Relaxed structures: R-3m KNdS2(0001) on Pm-3m BaSnO3(100)

6 cells of KNdS2(0001) on 5 of BaSnO3(100), with [11-20] along [010]; the film is strained by −1.2% and −4.9% in the plane and +2.9% along its normal. The learned potential PET-MAD placed the film on the substrate, for up to three pairs of terminations. DFT then relaxed up to 6 Å on each side of the interface, with the rest of the substrate held and the rest of the film rigid, and the same atoms of each slab alone.

The interface (25 Ba, 18 K, 18 Nd, 75 O, 36 S and 25 Sn atoms), relaxed in r2SCAN+rVV10:
197
Lattice="4.1233 0 0 0 20.6164 0 0 0 56" pbc="T T F"
O 2.059 2.06 6.661
O 2.059 6.183 6.661
O 2.059 10.307 6.661
O 2.059 14.43 6.661
O 2.059 18.553 6.661
Ba 0.001 -0.001 6.785
Ba 0.001 4.122 6.785
Ba 0.001 8.245 6.785
Ba 0.001 12.369 6.785
Ba 0.001 16.492 6.785
O 2.062 -0.002 8.722
O 0 2.06 8.722
Sn 2.061 2.059 8.7
O 2.062 4.122 8.722
O 0 6.183 8.722
Sn 2.061 6.183 8.7
O 2.062 8.245 8.722
O 0 10.307 8.722
Sn 2.061 10.306 8.7
O 2.062 12.368 8.722
O 0 14.43 8.722
Sn 2.061 14.429 8.7
O 2.062 16.491 8.722
O 0 18.553 8.722
Sn 2.061 18.552 8.7
O 2.061 2.062 10.771
Ba 4.121 4.12 10.8
O 2.061 6.185 10.771
Ba 4.121 8.244 10.8
O 2.061 10.309 10.771
Ba 4.121 12.367 10.8
O 2.061 14.432 10.771
Ba 4.121 16.49 10.8
O 2.061 18.555 10.771
Ba 4.121 20.614 10.8
O 2.062 0 12.834
O 0 2.062 12.834
Sn 2.062 2.062 12.834
O 2.062 4.123 12.834
O 0 6.185 12.834
Sn 2.062 6.185 12.834
O 2.062 8.246 12.834
O 0 10.308 12.834
Sn 2.062 10.308 12.834
O 2.062 12.37 12.834
O 0 14.431 12.834
Sn 2.062 14.431 12.834
O 2.062 16.493 12.834
O 0 18.555 12.834
Sn 2.062 18.555 12.834
Ba 0 0 14.896
O 2.062 2.062 14.896
Ba 0 4.123 14.896
O 2.062 6.185 14.896
Ba 0 8.246 14.896
O 2.062 10.308 14.896
Ba 0 12.37 14.896
O 2.062 14.431 14.896
Ba 0 16.493 14.896
O 2.062 18.555 14.896
O 2.062 0 16.958
O 0 2.062 16.958
Sn 2.062 2.062 16.958
O 2.062 4.123 16.958
O 0 6.185 16.958
Sn 2.062 6.185 16.958
O 2.062 8.246 16.958
O 0 10.308 16.958
Sn 2.062 10.308 16.958
O 2.062 12.37 16.958
O 0 14.431 16.958
Sn 2.062 14.431 16.958
O 2.062 16.493 16.958
O 0 18.555 16.958
Sn 2.062 18.555 16.958
Ba 0 0 19.019
O 2.062 2.062 19.019
Ba 0 4.123 19.019
O 2.062 6.185 19.019
Ba 0 8.246 19.019
O 2.062 10.308 19.019
Ba 0 12.37 19.019
O 2.062 14.431 19.019
Ba 0 16.493 19.019
O 2.062 18.555 19.019
O 2.062 0.001 21.063
O 0 2.068 21.076
Sn 2.062 2.059 21.072
O 2.062 4.124 21.093
O 0 6.191 21.086
Sn 2.062 6.185 21.08
O 2.062 8.25 21.089
O 0 10.31 21.095
Sn 2.062 10.31 21.077
O 2.062 12.37 21.094
O 0 14.431 21.092
Sn 2.062 14.436 21.083
O 2.062 16.498 21.103
O 0 18.551 21.089
Sn 2.062 18.561 21.081
O 2.062 2.012 23.128
O 2.062 6.223 23.145
O 2.062 10.307 23.148
O 2.062 14.399 23.149
Ba 0.001 0.003 23.171
Ba 0.001 4.123 23.163
Ba 0.001 8.221 23.17
Ba 0.001 12.393 23.176
Ba 0.001 16.514 23.186
O 2.062 18.618 23.152
O 2.063 4.109 25.078
O 2.063 16.524 25.096
O 0.001 2.024 25.175
Sn 2.063 2.096 25.154
Sn 2.063 6.128 25.195
O 0.001 6.202 25.192
Sn 2.063 10.3 25.165
O 0.001 14.399 25.225
Sn 2.063 14.49 25.191
O 0.001 18.639 25.228
Sn 2.063 18.553 25.194
O 2.063 0.026 25.348
O 2.063 8.223 25.305
O 0.001 10.298 25.296
O 2.063 12.381 25.312
K 0.003 0.154 27.216
K 0.002 8.069 27.157
K 0.002 12.421 27.174
S 2.066 6.626 28.989
S 0.005 3.002 29.104
S 0.005 16.969 29.192
S 0.005 10.101 29.286
S 2.066 13.416 29.251
S 2.066 20.209 29.326
Nd 0.005 5.4 30.526
Nd 2.067 2.006 30.722
Nd 2.067 15.811 30.653
Nd 2.067 8.883 30.76
Nd 0.005 12.371 30.905
Nd 0.005 19.157 30.908
S 2.066 4.382 32.235
S 0.005 7.683 32.294
S 0.005 0.928 32.409
S 2.067 11.172 32.438
S 0.005 14.717 32.374
S 2.066 18.031 32.465
K 0.005 3.225 34.509
K 2.067 6.661 34.509
K 0.005 10.097 34.509
K 2.067 13.533 34.509
K 0.005 16.969 34.509
K 2.067 20.405 34.509
S 2.066 2.059 36.651
S 0.004 5.495 36.651
S 2.066 8.931 36.651
S 0.004 12.367 36.651
S 2.066 15.803 36.651
S 0.004 19.239 36.651
Nd 0.005 0.933 38.259
Nd 2.067 4.369 38.259
Nd 0.005 7.805 38.259
Nd 2.067 11.241 38.259
Nd 0.005 14.677 38.259
Nd 2.067 18.113 38.259
S 0.005 3.244 39.871
S 2.067 6.68 39.871
S 0.005 10.116 39.871
S 2.067 13.552 39.871
S 0.005 16.988 39.871
S 2.067 20.424 39.871
K 2.067 2.08 42.007
K 0.005 5.516 42.007
K 2.067 8.952 42.007
K 0.005 12.388 42.007
K 2.067 15.824 42.007
K 0.005 19.26 42.007
S 0.004 0.975 44.108
S 2.065 4.379 44.106
S 0.004 7.847 44.108
S 2.065 11.251 44.106
S 0.004 14.719 44.108
S 2.065 18.123 44.106
Nd 2.064 6.7 45.745
Nd 2.064 13.572 45.745
Nd 2.064 20.444 45.745
Nd 0.002 3.288 45.776
Nd 0.002 10.161 45.776
Nd 0.002 17.033 45.776
S 2.065 2.16 47.43
S 0.006 5.6 47.386
S 2.065 9.033 47.43
S 0.006 12.472 47.386
S 2.065 15.905 47.43
S 0.006 19.345 47.386
K 0.006 1.026 49.247
K 0.006 7.898 49.247
K 0.006 14.77 49.247

The strained slab of R-3m KNdS2(0001) alone (18 K, 18 Nd and 36 S atoms), relaxed in r2SCAN+rVV10:
72
Lattice="4.1233 0 0 0 20.6164 0 0 0 35.84" pbc="T T F"
K 0.009 0.858 7.03
K 0.01 7.732 7.03
K 0.01 14.604 7.03
S 2.072 6.6 8.824
S 2.072 13.472 8.825
S 2.072 20.344 8.825
S 0.01 3.16 8.86
S 0.01 10.033 8.861
S 0.01 16.905 8.861
Nd 2.072 2.061 10.45
Nd 0.01 5.463 10.425
Nd 0.01 12.335 10.426
Nd 0.01 19.208 10.426
Nd 2.072 8.933 10.45
Nd 2.072 15.805 10.45
S 0.01 0.914 12.034
S 2.072 4.38 12.029
S 0.01 7.786 12.034
S 2.072 11.251 12.03
S 0.01 14.658 12.034
S 2.072 18.124 12.03
K 0.01 3.252 14.173
K 2.072 6.688 14.173
K 0.01 10.124 14.173
K 2.072 13.56 14.173
K 0.01 16.996 14.173
K 2.072 20.432 14.173
S 2.071 2.086 16.314
S 0.009 5.522 16.314
S 2.071 8.958 16.314
S 0.009 12.394 16.314
S 2.071 15.83 16.314
S 0.009 19.266 16.314
Nd 0.01 0.96 17.923
Nd 2.072 4.396 17.923
Nd 0.01 7.832 17.923
Nd 2.072 11.268 17.923
Nd 0.01 14.704 17.923
Nd 2.072 18.14 17.923
S 0.01 3.271 19.535
S 2.072 6.707 19.535
S 0.01 10.143 19.535
S 2.072 13.579 19.535
S 0.01 17.015 19.535
S 2.072 20.451 19.535
K 2.072 2.107 21.671
K 0.01 5.543 21.671
K 2.072 8.979 21.671
K 0.01 12.415 21.671
K 2.072 15.851 21.671
K 0.01 19.287 21.671
S 0.009 1.002 23.772
S 2.07 4.406 23.77
S 0.009 7.874 23.772
S 2.07 11.278 23.77
S 0.009 14.746 23.772
S 2.07 18.15 23.77
Nd 0.007 3.315 25.44
Nd 2.069 6.727 25.409
Nd 0.007 10.188 25.44
Nd 2.069 13.599 25.409
Nd 0.007 17.06 25.44
Nd 2.069 20.471 25.409
S 0.011 5.627 27.05
S 0.011 12.499 27.05
S 0.011 19.372 27.05
S 2.07 2.187 27.094
S 2.07 9.059 27.094
S 2.07 15.932 27.094
K 0.011 1.053 28.911
K 0.011 7.925 28.911
K 0.011 14.797 28.911

The interface (25 Ba, 18 K, 18 Nd, 75 O, 36 S and 25 Sn atoms), relaxed in r2SCAN+rVV10:
197
Lattice="4.1233 0 0 0 20.6164 0 0 0 56" pbc="T T F"
O 2.064 -0.002 6.565
Sn 2.06 2.06 6.584
O 4.122 2.059 6.565
O 2.064 4.122 6.565
Sn 2.06 6.184 6.584
O 4.122 6.182 6.565
O 2.064 8.245 6.565
Sn 2.06 10.307 6.584
O 4.122 10.306 6.565
O 2.064 12.368 6.565
Sn 2.06 14.43 6.584
O 4.122 14.429 6.565
O 2.064 16.491 6.565
Sn 2.06 18.553 6.584
O 4.122 18.552 6.565
O 2.062 2.061 8.61
Ba 4.122 4.12 8.556
O 2.062 6.184 8.61
Ba 4.122 8.243 8.556
O 2.062 10.307 8.61
Ba 4.122 12.366 8.556
O 2.062 14.43 8.61
Ba 4.122 16.49 8.556
O 2.062 18.554 8.61
Ba 4.122 20.613 8.556
O 2.064 -0.002 10.667
O 0.001 2.061 10.666
Sn 2.062 2.06 10.672
O 2.064 4.122 10.667
O 0.001 6.184 10.666
Sn 2.062 6.183 10.672
O 2.064 8.245 10.667
O 0.001 10.308 10.666
Sn 2.062 10.306 10.672
O 2.064 12.368 10.667
O 0.001 14.431 10.666
Sn 2.062 14.43 10.672
O 2.064 16.491 10.667
O 0.001 18.554 10.666
Sn 2.062 18.553 10.672
Ba 0 0 12.726
O 2.062 2.062 12.726
Ba 0 4.123 12.726
O 2.062 6.185 12.726
Ba 0 8.246 12.726
O 2.062 10.308 12.726
Ba 0 12.37 12.726
O 2.062 14.431 12.726
Ba 0 16.493 12.726
O 2.062 18.555 12.726
O 2.062 0 14.788
O 0 2.062 14.788
Sn 2.062 2.062 14.788
O 2.062 4.123 14.788
O 0 6.185 14.788
Sn 2.062 6.185 14.788
O 2.062 8.246 14.788
O 0 10.308 14.788
Sn 2.062 10.308 14.788
O 2.062 12.37 14.788
O 0 14.431 14.788
Sn 2.062 14.431 14.788
O 2.062 16.493 14.788
O 0 18.555 14.788
Sn 2.062 18.555 14.788
Ba 0 0 16.85
O 2.062 2.062 16.85
Ba 0 4.123 16.85
O 2.062 6.185 16.85
Ba 0 8.246 16.85
O 2.062 10.308 16.85
Ba 0 12.37 16.85
O 2.062 14.431 16.85
Ba 0 16.493 16.85
O 2.062 18.555 16.85
O 2.062 0 18.912
O 0 2.062 18.912
Sn 2.062 2.062 18.912
O 2.062 4.123 18.912
O 0 6.185 18.912
Sn 2.062 6.185 18.912
O 2.062 8.246 18.912
O 0 10.308 18.912
Sn 2.062 10.308 18.912
O 2.062 12.37 18.912
O 0 14.431 18.912
Sn 2.062 14.431 18.912
O 2.062 16.493 18.912
O 0 18.555 18.912
Sn 2.062 18.555 18.912
Ba 0 0.017 20.94
Ba 0 8.232 20.935
O 2.062 2.095 20.984
Ba 0 4.123 20.973
O 2.062 6.153 20.984
O 2.062 10.323 20.956
Ba 0 12.39 20.953
O 2.062 14.433 20.981
Ba 0 16.474 20.954
O 2.062 18.542 20.957
O 2.062 0.003 22.972
O 2.062 8.246 22.964
O 0.001 10.314 22.987
Sn 2.062 10.318 23.005
O 2.062 12.373 23.045
O 2.062 16.493 23.046
O 0.001 18.549 22.993
Sn 2.062 18.548 23.006
O 0.001 2.067 23.052
Sn 2.062 2.067 23.074
O 2.062 4.127 23.132
O 0.001 6.184 23.053
Sn 2.062 6.182 23.073
O 0 14.433 23.051
Sn 2.062 14.434 23.074
Ba 0.002 8.323 24.87
Ba 0.002 20.527 24.892
O 2.062 10.265 25.03
Ba 0.002 12.287 25.008
Ba 0.001 16.587 25.017
O 2.062 18.598 25.031
O 2.062 1.991 25.114
Ba 0.001 4.13 25.097
O 2.062 6.277 25.119
O 2.061 14.431 25.108
K 2.069 0.94 27.516
K 2.069 7.418 27.564
K 2.071 14.411 27.608
S 0.009 20.277 29.25
S 2.072 9.898 29.348
S 2.072 16.797 29.306
S 2.072 3.144 29.361
S 0.009 6.448 29.4
S 0.01 13.301 29.357
Nd 2.071 19.116 30.846
Nd 0.01 1.972 30.919
Nd 0.01 8.823 30.933
Nd 2.072 12.194 30.949
Nd 0.011 15.694 30.919
Nd 2.071 5.372 31.014
S 2.072 0.809 32.484
S 2.072 14.559 32.51
S 0.01 18.032 32.467
S 0.01 4.243 32.574
S 2.072 7.704 32.557
S 0.011 11.126 32.552
K 2.072 3.146 34.657
K 0.01 6.582 34.657
K 2.072 10.018 34.657
K 0.01 13.454 34.657
K 2.072 16.89 34.657
K 0.01 20.326 34.657
S 0.009 1.98 36.798
S 2.071 5.416 36.798
S 0.009 8.852 36.798
S 2.071 12.288 36.798
S 0.009 15.724 36.798
S 2.071 19.16 36.798
Nd 2.072 0.854 38.407
Nd 0.01 4.29 38.407
Nd 2.072 7.726 38.407
Nd 0.01 11.162 38.407
Nd 2.072 14.598 38.407
Nd 0.01 18.034 38.407
S 2.072 3.165 40.018
S 0.011 6.601 40.018
S 2.072 10.037 40.018
S 0.011 13.473 40.018
S 2.072 16.909 40.018
S 0.011 20.345 40.018
K 0.01 2.001 42.155
K 2.072 5.437 42.155
K 0.01 8.873 42.155
K 2.072 12.309 42.155
K 0.01 15.745 42.155
K 2.072 19.181 42.155
S 2.071 0.895 44.255
S 0.009 4.3 44.254
S 2.071 7.768 44.255
S 0.009 11.172 44.254
S 2.071 14.64 44.255
S 0.009 18.044 44.254
Nd 2.069 3.209 45.924
Nd 0.008 6.621 45.892
Nd 2.069 10.082 45.924
Nd 0.008 13.493 45.892
Nd 2.069 16.954 45.924
Nd 0.008 20.365 45.892
S 2.073 5.521 47.533
S 2.073 12.393 47.533
S 2.073 19.265 47.533
S 0.009 2.081 47.578
S 0.009 8.954 47.578
S 0.009 15.826 47.578
K 2.073 0.947 49.394
K 2.073 7.819 49.394
K 2.073 14.691 49.394
